Relaxed structures from a DFT study of C on S's site beside a vacancy of S across the layer in free-standing monolayer 2H-MoS2

They can include metastable forms and reference structures, such as a clean host or a free molecule. Learned potentials proposed many of the starting structures, and made any amorphous part.

A slab (CMo36S70, charge +2), relaxed in r2SCAN+rVV10:
107
Lattice="19.0338 0 0 -9.5169 16.4837 0 0 0 19" pbc="T T F"
S 3.172 1.822 7.948
S 9.511 1.829 7.94
S 12.662 1.833 7.921
S 15.833 1.829 7.885
S -1.599 4.605 7.886
S 7.925 4.582 7.944
S 11.08 4.585 7.928
S 14.24 4.599 7.915
S -3.188 7.348 7.921
S 6.34 7.328 7.949
S 9.505 7.332 7.939
S 12.672 7.342 7.928
S -4.76 10.078 7.94
S -1.582 10.069 7.945
S 7.926 10.075 7.949
S 11.097 10.076 7.944
S -7.923 15.57 7.947
S 1.591 15.566 7.945
S 6.354 1.829 7.954
S 1.58 4.5 7.981
S 4.764 4.573 7.96
S 0.003 7.307 7.953
S 3.173 7.31 7.956
S 1.591 10.063 7.954
S 4.759 10.072 7.952
S -6.338 12.812 7.954
S -3.169 12.82 7.951
S 0.006 12.817 7.951
S 3.184 12.821 7.954
S 6.358 12.827 7.956
S 9.524 12.817 7.96
S -4.765 15.571 7.967
S -1.584 15.565 7.951
S 4.777 15.575 7.953
S 7.996 15.611 7.981
Mo 17.343 2.807 9.409
Mo 3.153 0.01 9.526
Mo 6.353 -0.001 9.513
Mo 9.522 0.001 9.503
Mo 12.695 0.014 9.495
Mo 15.879 0.033 9.502
Mo 4.78 2.746 9.519
Mo 7.937 2.75 9.504
Mo 11.096 2.753 9.49
Mo 14.247 2.759 9.463
Mo -0.021 5.463 9.502
Mo 3.163 5.482 9.516
Mo 6.346 5.497 9.508
Mo 9.509 5.501 9.496
Mo 12.667 5.507 9.479
Mo 15.837 5.513 9.463
Mo -1.596 8.229 9.495
Mo 1.588 8.225 9.509
Mo 4.758 8.239 9.51
Mo 7.927 8.243 9.504
Mo 11.093 8.244 9.496
Mo 14.266 8.244 9.49
Mo -3.171 10.983 9.503
Mo 0.003 10.981 9.506
Mo 3.176 10.986 9.51
Mo 6.346 10.99 9.51
Mo 9.515 10.985 9.508
Mo 12.689 10.981 9.504
Mo -7.919 13.716 9.519
Mo -4.754 13.729 9.513
Mo -1.581 13.733 9.508
Mo 1.594 13.737 9.506
Mo 4.774 13.742 9.509
Mo 7.938 13.749 9.516
Mo 1.673 2.676 9.553
Mo -9.41 16.442 9.552
C -0.088 1.881 9.864
S 12.688 1.849 11.047
S 15.873 1.885 11.042
S -1.628 4.542 11.042
S 11.096 4.586 11.048
S 14.253 4.591 11.022
S -3.189 7.318 11.047
S 12.679 7.328 11.048
S 3.194 1.832 11.114
S 6.37 1.83 11.068
S 9.525 1.835 11.058
S 1.573 4.526 11.06
S 4.771 4.582 11.068
S 7.936 4.583 11.062
S -0.014 7.303 11.052
S 3.174 7.318 11.069
S 6.345 7.329 11.066
S 9.513 7.328 11.058
S -4.757 10.063 11.058
S -1.586 10.06 11.058
S 1.587 10.063 11.064
S 4.759 10.073 11.068
S 7.928 10.07 11.066
S 11.101 10.065 11.062
S -6.331 12.798 11.068
S -3.164 12.811 11.065
S 0.007 12.816 11.063
S 3.181 12.824 11.064
S 6.352 12.822 11.069
S 9.52 12.807 11.068
S -7.921 15.547 11.115
S -4.755 15.565 11.069
S -1.575 15.565 11.065
S 1.598 15.574 11.058
S 4.772 15.591 11.052
S 7.97 15.604 11.06

A slab (CMo36S70, charge +2, net moment 2 μB), relaxed in r2SCAN+rVV10:
107
Lattice="19.0338 0 0 -9.5169 16.4837 0 0 0 19" pbc="T T F"
S 3.167 1.836 7.937
S 6.357 1.831 7.938
S 9.516 1.829 7.938
S 12.676 1.832 7.938
S 15.866 1.836 7.936
S -1.59 4.57 7.936
S 1.588 4.571 7.936
S 4.77 4.585 7.941
S 7.936 4.58 7.934
S 11.097 4.58 7.934
S 14.262 4.585 7.941
S -3.18 7.335 7.938
S 3.179 7.335 7.938
S 6.348 7.329 7.934
S 9.516 7.325 7.933
S 12.684 7.329 7.934
S -4.758 10.073 7.938
S -1.586 10.07 7.944
S 1.585 10.071 7.944
S 4.757 10.073 7.938
S 7.929 10.067 7.935
S 11.104 10.067 7.935
S -6.34 12.809 7.939
S -3.174 12.821 7.944
S -0.001 12.82 7.945
S 3.173 12.821 7.944
S 6.339 12.809 7.939
S 9.516 12.806 7.942
S -7.939 15.568 7.938
S -1.589 15.567 7.944
S 1.588 15.567 7.944
S 7.938 15.568 7.938
S -0.001 7.313 7.953
S -4.77 15.573 7.954
S 4.769 15.574 7.954
Mo 3.154 0.009 9.508
Mo 6.343 0.006 9.501
Mo 9.516 0.001 9.5
Mo 12.689 0.006 9.501
Mo 15.879 0.01 9.507
Mo 4.777 2.745 9.495
Mo 14.256 2.745 9.494
Mo 1.649 2.784 9.498
Mo 7.936 2.75 9.496
Mo 11.097 2.751 9.496
Mo 17.383 2.783 9.497
Mo -3.182 5.511 9.494
Mo -0.001 5.473 9.506
Mo 3.18 5.511 9.494
Mo 6.353 5.499 9.493
Mo 9.516 5.497 9.493
Mo 12.68 5.499 9.493
Mo -1.592 8.237 9.501
Mo 1.591 8.237 9.501
Mo 4.764 8.244 9.496
Mo 7.933 8.239 9.493
Mo 11.1 8.24 9.493
Mo 14.268 8.243 9.496
Mo -3.174 10.987 9.5
Mo -0.001 10.986 9.501
Mo 3.173 10.987 9.499
Mo 6.345 10.981 9.496
Mo 9.516 10.978 9.494
Mo 12.688 10.981 9.496
Mo -7.92 13.719 9.496
Mo -4.765 13.733 9.501
Mo -1.588 13.736 9.502
Mo 1.587 13.736 9.501
Mo 4.764 13.733 9.501
Mo 7.919 13.719 9.496
Mo 9.516 16.409 9.501
C -0.001 1.831 9.823
S 4.773 4.587 11.045
S 14.26 4.586 11.046
S 9.516 12.802 11.047
S 6.357 1.837 11.056
S 9.517 1.833 11.056
S 12.676 1.837 11.056
S 3.165 1.855 11.065
S 15.867 1.855 11.065
S -1.604 4.559 11.065
S 1.603 4.56 11.065
S 7.936 4.582 11.053
S 11.096 4.582 11.053
S -3.184 7.333 11.056
S -0.001 7.316 11.053
S 3.183 7.333 11.056
S 6.351 7.328 11.053
S 9.516 7.325 11.052
S 12.682 7.328 11.053
S -4.76 10.071 11.056
S -1.588 10.07 11.057
S 1.587 10.071 11.057
S 4.759 10.071 11.056
S 7.931 10.065 11.053
S 11.102 10.065 11.053
S -6.343 12.805 11.057
S -3.175 12.819 11.058
S 0 12.82 11.058
S 3.174 12.82 11.057
S 6.342 12.806 11.057
S -7.955 15.561 11.067
S -4.766 15.571 11.054
S -1.587 15.569 11.058
S 1.587 15.569 11.057
S 4.766 15.572 11.054
S 7.954 15.561 11.067

A slab (CMo36S70, charge +2, net moment 4 μB), relaxed in r2SCAN+rVV10:
107
Lattice="19.0338 0 0 -9.5169 16.4837 0 0 0 19" pbc="T T F"
S 3.143 1.828 7.923
S 6.347 1.831 7.921
S 9.516 1.831 7.924
S 12.683 1.834 7.934
S -1.581 4.579 7.935
S 1.568 4.554 7.925
S 4.761 4.581 7.92
S 7.935 4.58 7.918
S 11.104 4.58 7.926
S 14.277 4.579 7.945
S -3.178 7.336 7.933
S 0.001 7.321 7.941
S 3.173 7.329 7.921
S 6.347 7.329 7.917
S 9.519 7.327 7.921
S 12.688 7.327 7.928
S -4.757 10.075 7.928
S -1.586 10.073 7.931
S 1.585 10.073 7.927
S 4.757 10.074 7.923
S 7.932 10.074 7.924
S 11.103 10.072 7.927
S -6.339 12.812 7.932
S -3.173 12.822 7.931
S -0.001 12.821 7.929
S 3.172 12.821 7.928
S 6.344 12.816 7.932
S 9.518 12.822 7.942
S -7.927 15.574 7.931
S -4.764 15.572 7.941
S -1.588 15.568 7.928
S 1.586 15.569 7.929
S 4.759 15.569 7.942
S 15.881 1.843 7.954
S 7.951 15.581 7.952
Mo 3.166 0.007 9.497
Mo 6.346 0.006 9.483
Mo 9.514 0.001 9.482
Mo 12.683 0.003 9.489
Mo 4.761 2.746 9.471
Mo 14.255 2.744 9.501
Mo 1.603 2.754 9.477
Mo 7.929 2.751 9.476
Mo 11.095 2.75 9.483
Mo 17.373 2.827 9.549
Mo -3.177 5.52 9.497
Mo 0.003 5.488 9.497
Mo 3.172 5.499 9.471
Mo 6.347 5.496 9.47
Mo 9.516 5.497 9.476
Mo 12.685 5.497 9.487
Mo -1.59 8.244 9.49
Mo 1.592 8.241 9.483
Mo 4.76 8.24 9.475
Mo 7.932 8.24 9.476
Mo 11.102 8.242 9.48
Mo 14.269 8.248 9.486
Mo -3.171 10.99 9.486
Mo 0 10.989 9.484
Mo 3.172 10.987 9.481
Mo 6.343 10.982 9.481
Mo 9.517 10.986 9.485
Mo 12.69 10.982 9.485
Mo -7.912 13.722 9.494
Mo -4.759 13.734 9.489
Mo -1.587 13.737 9.484
Mo 1.586 13.737 9.483
Mo 4.758 13.73 9.488
Mo 7.918 13.723 9.498
Mo 9.551 16.386 9.542
Mo 6.339 16.48 9.501
C -0.042 1.811 9.894
S 6.344 1.84 11.032
S 9.509 1.834 11.035
S 12.666 1.833 11.048
S 3.148 1.858 11.042
S 1.596 4.545 11.041
S 4.765 4.583 11.02
S 7.93 4.582 11.029
S 11.094 4.582 11.038
S 14.263 4.588 11.046
S -3.182 7.348 11.048
S 0.007 7.33 11.039
S 3.18 7.322 11.032
S 6.347 7.325 11.029
S 9.514 7.325 11.033
S 12.683 7.33 11.04
S -4.758 10.075 11.042
S -1.585 10.077 11.042
S 1.588 10.073 11.037
S 4.757 10.066 11.034
S 7.929 10.065 11.036
S 11.102 10.067 11.039
S -6.333 12.803 11.046
S -3.169 12.821 11.042
S 0 12.821 11.039
S 3.169 12.816 11.039
S 6.336 12.802 11.045
S 9.518 12.807 11.043
S -4.753 15.573 11.039
S -1.586 15.571 11.038
S 1.58 15.567 11.039
S 4.747 15.561 11.043
S 15.841 1.818 11.075
S -1.592 4.61 11.083
S -7.913 15.549 11.08
S 7.913 15.559 11.071

A slab (CMo36S70), relaxed in r2SCAN+rVV10:
107
Lattice="19.0338 0 0 -9.5169 16.4837 0 0 0 19" pbc="T T F"
S 3.148 1.828 7.935
S 6.345 1.827 7.944
S 9.516 1.827 7.95
S 12.688 1.827 7.941
S 15.886 1.828 7.931
S -1.572 4.559 7.933
S 1.571 4.559 7.935
S 4.759 4.579 7.942
S 7.931 4.575 7.942
S 11.101 4.576 7.941
S 14.274 4.579 7.939
S -3.169 7.328 7.942
S 3.169 7.328 7.943
S 6.342 7.327 7.942
S 9.516 7.326 7.942
S 12.691 7.328 7.941
S 4.754 10.074 7.95
S 7.928 10.073 7.942
S 11.106 10.074 7.942
S -6.34 12.821 7.943
S 6.34 12.821 7.942
S 9.517 12.819 7.94
S -7.94 15.589 7.934
S 7.94 15.589 7.933
S 0 7.309 7.959
S -4.755 10.075 7.95
S -1.584 10.07 7.957
S 1.583 10.07 7.957
S -3.174 12.823 7.958
S -0.001 12.82 7.961
S 3.173 12.823 7.956
S -4.773 15.576 7.96
S -1.59 15.567 7.957
S 1.588 15.567 7.956
S 4.772 15.576 7.957
Mo 3.145 0.015 9.51
Mo 6.338 0.005 9.509
Mo 9.517 -0.001 9.51
Mo 12.695 0.005 9.507
Mo 15.888 0.015 9.507
Mo 4.756 2.742 9.491
Mo 7.927 2.746 9.502
Mo 11.106 2.746 9.501
Mo 14.277 2.742 9.487
Mo 1.596 2.752 9.486
Mo 17.438 2.752 9.483
Mo -3.167 5.494 9.488
Mo -0.001 5.462 9.509
Mo 3.166 5.495 9.49
Mo 6.346 5.495 9.496
Mo 9.517 5.493 9.497
Mo 12.687 5.495 9.494
Mo -4.756 8.238 9.501
Mo -1.588 8.233 9.508
Mo 1.587 8.233 9.509
Mo 4.756 8.239 9.502
Mo 7.929 8.242 9.497
Mo 11.104 8.242 9.497
Mo -6.346 10.992 9.502
Mo -3.173 10.988 9.511
Mo 0 10.985 9.514
Mo 3.172 10.989 9.51
Mo 6.345 10.992 9.501
Mo 9.517 10.987 9.495
Mo -7.927 13.74 9.49
Mo -4.766 13.738 9.509
Mo -1.589 13.737 9.515
Mo 1.589 13.737 9.514
Mo 4.766 13.738 9.507
Mo 7.927 13.74 9.489
Mo 9.517 16.47 9.486
C 0 1.83 10.134
S 4.756 4.577 11.042
S 14.277 4.577 11.04
S 9.516 12.822 11.041
S 6.336 1.838 11.061
S 9.517 1.835 11.059
S 12.699 1.838 11.058
S 3.134 1.858 11.065
S 15.9 1.859 11.061
S -1.591 4.529 11.062
S 1.59 4.531 11.064
S 7.93 4.58 11.054
S 11.104 4.58 11.053
S -3.174 7.314 11.059
S -0.001 7.305 11.059
S 3.173 7.315 11.06
S 6.345 7.324 11.054
S 9.517 7.326 11.052
S 12.688 7.323 11.053
S -4.762 10.07 11.059
S -1.588 10.066 11.067
S 1.588 10.066 11.066
S 4.762 10.071 11.059
S 7.932 10.073 11.054
S 11.101 10.073 11.054
S -6.355 12.824 11.06
S -3.179 12.822 11.067
S 0 12.82 11.069
S 3.179 12.822 11.066
S 6.354 12.824 11.059
S -7.974 15.586 11.064
S -4.776 15.577 11.06
S -1.591 15.572 11.067
S 1.591 15.572 11.066
S 4.776 15.578 11.057
S 7.973 15.587 11.063

A slab (CMo36S70, net moment 2 μB), relaxed in r2SCAN+rVV10:
107
Lattice="19.0338 0 0 -9.5169 16.4837 0 0 0 19" pbc="T T F"
S 3.119 1.826 7.936
S 6.334 1.827 7.929
S 9.515 1.83 7.933
S 12.696 1.836 7.936
S 1.555 4.536 7.936
S -1.574 4.595 7.911
S 4.746 4.571 7.93
S 7.925 4.574 7.926
S 11.101 4.576 7.929
S 14.278 4.584 7.938
S -3.173 7.339 7.929
S 0.003 7.318 7.944
S 3.164 7.319 7.929
S 6.338 7.322 7.925
S 9.513 7.323 7.926
S 12.688 7.327 7.928
S -4.753 10.076 7.93
S -1.581 10.075 7.935
S 1.588 10.072 7.936
S 4.757 10.071 7.932
S 7.928 10.071 7.928
S 11.104 10.07 7.927
S -6.333 12.813 7.928
S -3.168 12.824 7.935
S 0.005 12.823 7.937
S 3.179 12.823 7.937
S 6.352 12.823 7.934
S 9.523 12.818 7.936
S -7.91 15.569 7.909
S -4.764 15.574 7.943
S -1.586 15.569 7.936
S 1.592 15.571 7.937
S 4.769 15.574 7.946
S 15.907 1.851 7.956
S 7.97 15.596 7.953
Mo 6.343 0.002 9.492
Mo 9.518 0.001 9.49
Mo 12.694 0.007 9.495
Mo 15.867 0.002 9.505
Mo 1.559 2.733 9.495
Mo 4.745 2.737 9.482
Mo 7.922 2.745 9.485
Mo 11.102 2.747 9.488
Mo 14.278 2.752 9.496
Mo -1.611 2.853 9.529
Mo -3.179 5.518 9.487
Mo -0.009 5.482 9.501
Mo 3.158 5.488 9.482
Mo 6.338 5.49 9.48
Mo 9.512 5.492 9.482
Mo 12.685 5.497 9.485
Mo -4.759 8.247 9.485
Mo -1.587 8.245 9.492
Mo 1.588 8.239 9.492
Mo 4.753 8.235 9.484
Mo 7.926 8.237 9.481
Mo 11.101 8.239 9.482
Mo -6.34 10.985 9.485
Mo -3.168 10.991 9.489
Mo 0.004 10.99 9.492
Mo 3.175 10.989 9.49
Mo 6.345 10.987 9.487
Mo 9.518 10.982 9.484
Mo -7.913 13.718 9.485
Mo -4.756 13.734 9.492
Mo -1.583 13.738 9.492
Mo 1.592 13.739 9.492
Mo 4.768 13.736 9.494
Mo 7.936 13.734 9.493
Mo -9.439 16.408 9.525
Mo -6.36 16.481 9.5
C -0.088 1.778 10.072
S 3.126 1.847 11.048
S 6.334 1.836 11.044
S 9.512 1.834 11.043
S 1.578 4.531 11.049
S 4.75 4.573 11.031
S 7.924 4.578 11.038
S 11.097 4.581 11.04
S 14.27 4.59 11.042
S -3.178 7.341 11.048
S 0.002 7.325 11.048
S 3.171 7.315 11.044
S 6.341 7.32 11.037
S 9.512 7.323 11.036
S 12.685 7.328 11.04
S -4.757 10.074 11.043
S -1.583 10.076 11.047
S 1.59 10.073 11.047
S 4.759 10.067 11.042
S 7.93 10.066 11.039
S 11.103 10.068 11.039
S -6.335 12.808 11.047
S -3.168 12.821 11.047
S 0.005 12.823 11.047
S 3.178 12.82 11.047
S 6.352 12.815 11.049
S 9.524 12.809 11.04
S -4.759 15.569 11.048
S -1.585 15.571 11.047
S 1.589 15.572 11.047
S 4.762 15.568 11.049
S 12.689 1.839 11.051
S 15.875 1.83 11.069
S -1.601 4.603 11.091
S -7.919 15.542 11.089
S 7.938 15.578 11.068

A slab (CMo36S70, charge +1, net moment 1 μB), relaxed in r2SCAN+rVV10:
107
Lattice="19.0338 0 0 -9.5169 16.4837 0 0 0 19" pbc="T T F"
S 12.69 1.834 7.947
S 15.897 1.843 7.947
S -1.58 4.588 7.928
S 7.927 4.574 7.948
S 11.097 4.576 7.944
S 14.269 4.587 7.943
S -3.175 7.339 7.943
S 6.34 7.322 7.947
S 9.513 7.32 7.943
S 12.686 7.327 7.942
S -4.755 10.074 7.947
S 7.925 10.064 7.941
S 11.105 10.064 7.939
S -6.335 12.808 7.939
S 6.343 12.814 7.941
S 9.52 12.802 7.936
S -7.918 15.563 7.919
S 7.944 15.579 7.93
S 3.133 1.837 7.959
S 6.341 1.829 7.953
S 9.516 1.829 7.953
S 1.573 4.558 7.952
S 4.754 4.577 7.956
S 0.001 7.315 7.962
S 3.17 7.328 7.952
S -1.583 10.075 7.955
S 1.586 10.073 7.958
S 4.755 10.073 7.95
S -3.17 12.824 7.955
S 0.003 12.824 7.96
S 3.177 12.825 7.956
S -4.769 15.575 7.961
S -1.588 15.57 7.959
S 1.593 15.571 7.958
S 4.777 15.578 7.961
Mo 3.143 -0.001 9.513
Mo 6.339 0.004 9.514
Mo 9.519 0.002 9.513
Mo 12.7 0.01 9.511
Mo 15.891 0.011 9.513
Mo 4.754 2.738 9.508
Mo 7.929 2.746 9.508
Mo 11.104 2.748 9.505
Mo 14.279 2.749 9.497
Mo -1.603 2.811 9.497
Mo 1.594 2.775 9.524
Mo -3.181 5.51 9.495
Mo -0.01 5.471 9.515
Mo 3.167 5.501 9.508
Mo 6.343 5.493 9.505
Mo 9.514 5.492 9.502
Mo 12.683 5.497 9.498
Mo -1.59 8.241 9.509
Mo 1.588 8.239 9.513
Mo 4.758 8.241 9.507
Mo 7.929 8.237 9.5
Mo 11.1 8.238 9.498
Mo 14.272 8.243 9.502
Mo -3.173 10.989 9.509
Mo 0.002 10.989 9.514
Mo 3.176 10.991 9.511
Mo 6.347 10.987 9.502
Mo 9.516 10.977 9.494
Mo 12.689 10.984 9.5
Mo -4.765 13.734 9.508
Mo -1.587 13.739 9.514
Mo 1.593 13.74 9.514
Mo 4.773 13.738 9.508
Mo 7.933 13.73 9.488
Mo 11.109 13.718 9.486
Mo 9.545 16.421 9.473
C -0.041 1.783 10.02
S 14.269 4.586 11.049
S 9.52 12.807 11.042
S 3.136 1.845 11.069
S 6.343 1.834 11.068
S 9.519 1.834 11.065
S 12.697 1.842 11.064
S 15.9 1.86 11.064
S -1.605 4.562 11.081
S 1.586 4.553 11.078
S 4.758 4.579 11.058
S 7.93 4.579 11.062
S 11.1 4.58 11.059
S -3.181 7.33 11.062
S -0.004 7.316 11.064
S 3.176 7.329 11.067
S 6.346 7.324 11.061
S 9.515 7.323 11.057
S 12.684 7.326 11.057
S -4.762 10.072 11.061
S -1.588 10.072 11.067
S 1.589 10.074 11.069
S 4.763 10.074 11.063
S 7.932 10.067 11.056
S 11.1 10.067 11.055
S -6.351 12.812 11.06
S -3.177 12.821 11.066
S 0.003 12.823 11.069
S 3.183 12.825 11.067
S 6.359 12.819 11.06
S -7.966 15.558 11.072
S -4.774 15.568 11.063
S -1.587 15.571 11.069
S 1.595 15.574 11.068
S 4.779 15.576 11.061
S 7.979 15.575 11.063

A slab (CMo36S70, charge +1, net moment 3 μB), relaxed in r2SCAN+rVV10:
107
Lattice="19.0338 0 0 -9.5169 16.4837 0 0 0 19" pbc="T T F"
S 3.147 1.832 7.919
S 6.347 1.834 7.919
S 9.516 1.832 7.923
S 12.684 1.834 7.933
S -1.575 4.578 7.933
S 1.575 4.554 7.92
S 4.765 4.582 7.919
S 7.937 4.581 7.917
S 11.106 4.581 7.926
S 14.279 4.579 7.944
S -3.174 7.334 7.933
S 0.005 7.317 7.94
S 3.176 7.326 7.919
S 6.35 7.329 7.917
S 9.521 7.328 7.921
S 12.691 7.327 7.928
S -4.755 10.075 7.928
S -1.584 10.072 7.93
S 1.587 10.07 7.927
S 4.759 10.071 7.923
S 7.934 10.074 7.925
S 11.105 10.073 7.928
S -6.338 12.815 7.933
S -3.172 12.823 7.931
S 0 12.82 7.928
S 3.173 12.819 7.928
S 6.345 12.814 7.932
S 9.519 12.823 7.943
S -7.925 15.578 7.931
S -4.763 15.576 7.94
S -1.588 15.569 7.927
S 1.586 15.568 7.928
S 4.758 15.567 7.943
S 15.881 1.841 7.954
S 7.951 15.58 7.953
Mo 3.169 0.014 9.498
Mo 6.346 0.008 9.484
Mo 9.515 0.002 9.482
Mo 12.682 0.003 9.49
Mo 4.764 2.749 9.473
Mo 11.096 2.75 9.484
Mo 14.258 2.742 9.502
Mo 1.608 2.757 9.478
Mo 7.929 2.751 9.477
Mo 17.376 2.826 9.548
Mo -3.174 5.517 9.497
Mo 0.011 5.485 9.498
Mo 3.178 5.498 9.473
Mo 6.351 5.498 9.472
Mo 9.518 5.497 9.478
Mo 12.688 5.498 9.488
Mo -4.76 8.247 9.487
Mo -1.585 8.242 9.49
Mo 1.595 8.238 9.484
Mo 4.762 8.238 9.477
Mo 7.934 8.241 9.478
Mo 11.104 8.242 9.482
Mo -6.341 10.984 9.487
Mo -3.17 10.99 9.487
Mo 0.002 10.988 9.485
Mo 3.173 10.986 9.482
Mo 6.344 10.981 9.484
Mo 9.52 10.986 9.487
Mo -7.912 13.723 9.496
Mo -4.758 13.736 9.49
Mo -1.586 13.738 9.485
Mo 1.586 13.736 9.484
Mo 4.759 13.728 9.489
Mo 7.919 13.723 9.501
Mo 9.553 16.385 9.545
Mo 6.337 16.478 9.503
C -0.036 1.812 9.895
S 6.345 1.842 11.038
S 9.509 1.834 11.038
S 12.667 1.832 11.05
S 3.151 1.861 11.049
S 1.602 4.544 11.049
S 4.768 4.584 11.025
S 7.932 4.582 11.033
S 11.097 4.582 11.04
S 14.267 4.587 11.048
S -3.178 7.346 11.049
S 0.011 7.327 11.043
S 3.182 7.32 11.038
S 6.349 7.325 11.033
S 9.516 7.325 11.037
S 12.686 7.33 11.043
S -4.755 10.075 11.044
S -1.582 10.076 11.044
S 1.59 10.071 11.04
S 4.757 10.065 11.038
S 7.931 10.066 11.039
S 11.105 10.068 11.042
S -6.331 12.806 11.049
S -3.168 12.822 11.044
S 0.001 12.82 11.041
S 3.169 12.814 11.041
S 6.336 12.801 11.049
S 9.52 12.808 11.047
S -4.752 15.576 11.043
S -1.586 15.572 11.04
S 1.579 15.567 11.042
S 4.745 15.559 11.045
S 15.842 1.816 11.076
S -1.587 4.608 11.083
S -7.908 15.553 11.082
S 7.912 15.559 11.074

A slab (CMo36S70), relaxed in HSE06:
107
Lattice="18.902 0 0 -9.451 16.3696 0 0 0 19" pbc="T T F"
S 3.128 1.815 7.941
S 6.301 1.814 7.95
S 15.774 1.815 7.942
S -1.561 4.529 7.941
S 1.561 4.53 7.941
S 4.726 4.547 7.948
S 7.876 4.544 7.948
S 11.026 4.544 7.948
S 14.176 4.547 7.948
S 3.146 7.277 7.95
S 6.298 7.277 7.948
S 9.451 7.275 7.948
S 12.604 7.277 7.948
S 7.873 10.005 7.948
S 11.029 10.005 7.948
S 9.451 12.731 7.949
S -7.884 15.48 7.941
S 7.883 15.481 7.942
S 9.451 1.814 7.957
S 12.602 1.814 7.95
S -3.146 7.277 7.95
S 0 7.257 7.967
S -4.722 10.006 7.957
S -1.573 10.001 7.964
S 1.573 10.001 7.964
S 4.722 10.006 7.957
S -6.297 12.734 7.95
S -3.152 12.735 7.964
S 0 12.732 7.968
S 3.152 12.735 7.964
S 6.297 12.734 7.951
S -4.741 15.469 7.967
S -1.579 15.459 7.964
S 1.579 15.459 7.964
S 4.741 15.469 7.968
Mo 3.122 0.016 9.51
Mo 6.294 0.005 9.508
Mo 9.451 0 9.509
Mo 12.608 0.005 9.508
Mo 15.78 0.017 9.511
Mo 1.584 2.733 9.487
Mo 4.723 2.724 9.489
Mo 7.873 2.727 9.5
Mo 11.03 2.727 9.5
Mo 14.179 2.724 9.49
Mo 17.319 2.733 9.487
Mo 0 5.423 9.51
Mo -3.145 5.456 9.49
Mo 3.145 5.456 9.489
Mo 6.302 5.457 9.493
Mo 9.451 5.455 9.495
Mo 12.6 5.457 9.493
Mo -4.723 8.182 9.5
Mo -1.577 8.176 9.508
Mo 1.577 8.176 9.508
Mo 4.723 8.182 9.5
Mo 7.874 8.185 9.495
Mo 11.027 8.185 9.495
Mo -6.302 10.916 9.5
Mo -3.15 10.913 9.509
Mo 0 10.909 9.513
Mo 3.15 10.913 9.509
Mo 6.302 10.916 9.5
Mo 9.451 10.911 9.494
Mo -7.873 13.645 9.49
Mo -4.733 13.644 9.508
Mo -1.578 13.643 9.513
Mo 1.578 13.643 9.513
Mo 4.733 13.644 9.508
Mo 7.873 13.645 9.491
Mo 9.451 16.359 9.488
C 0.001 1.818 10.149
S 9.451 1.823 11.049
S 4.724 4.546 11.032
S 7.875 4.549 11.044
S 11.027 4.549 11.044
S 14.178 4.546 11.033
S 6.302 7.273 11.044
S 9.451 7.275 11.041
S 12.6 7.273 11.044
S -4.729 10.001 11.05
S 4.729 10.001 11.05
S 7.878 10.003 11.044
S 11.024 10.003 11.044
S 9.451 12.733 11.033
S 3.113 1.849 11.056
S 6.293 1.826 11.05
S 12.61 1.826 11.051
S 15.789 1.849 11.057
S -1.582 4.499 11.056
S 1.582 4.5 11.056
S -3.152 7.265 11.051
S 0 7.255 11.051
S 3.152 7.265 11.05
S -1.577 9.997 11.057
S 1.577 9.997 11.057
S -6.31 12.735 11.051
S -3.157 12.733 11.057
S 0 12.732 11.059
S 3.157 12.733 11.057
S 6.311 12.735 11.051
S -7.92 15.477 11.057
S -4.743 15.47 11.051
S -1.58 15.465 11.057
S 1.58 15.465 11.057
S 4.743 15.47 11.052
S 7.92 15.477 11.057
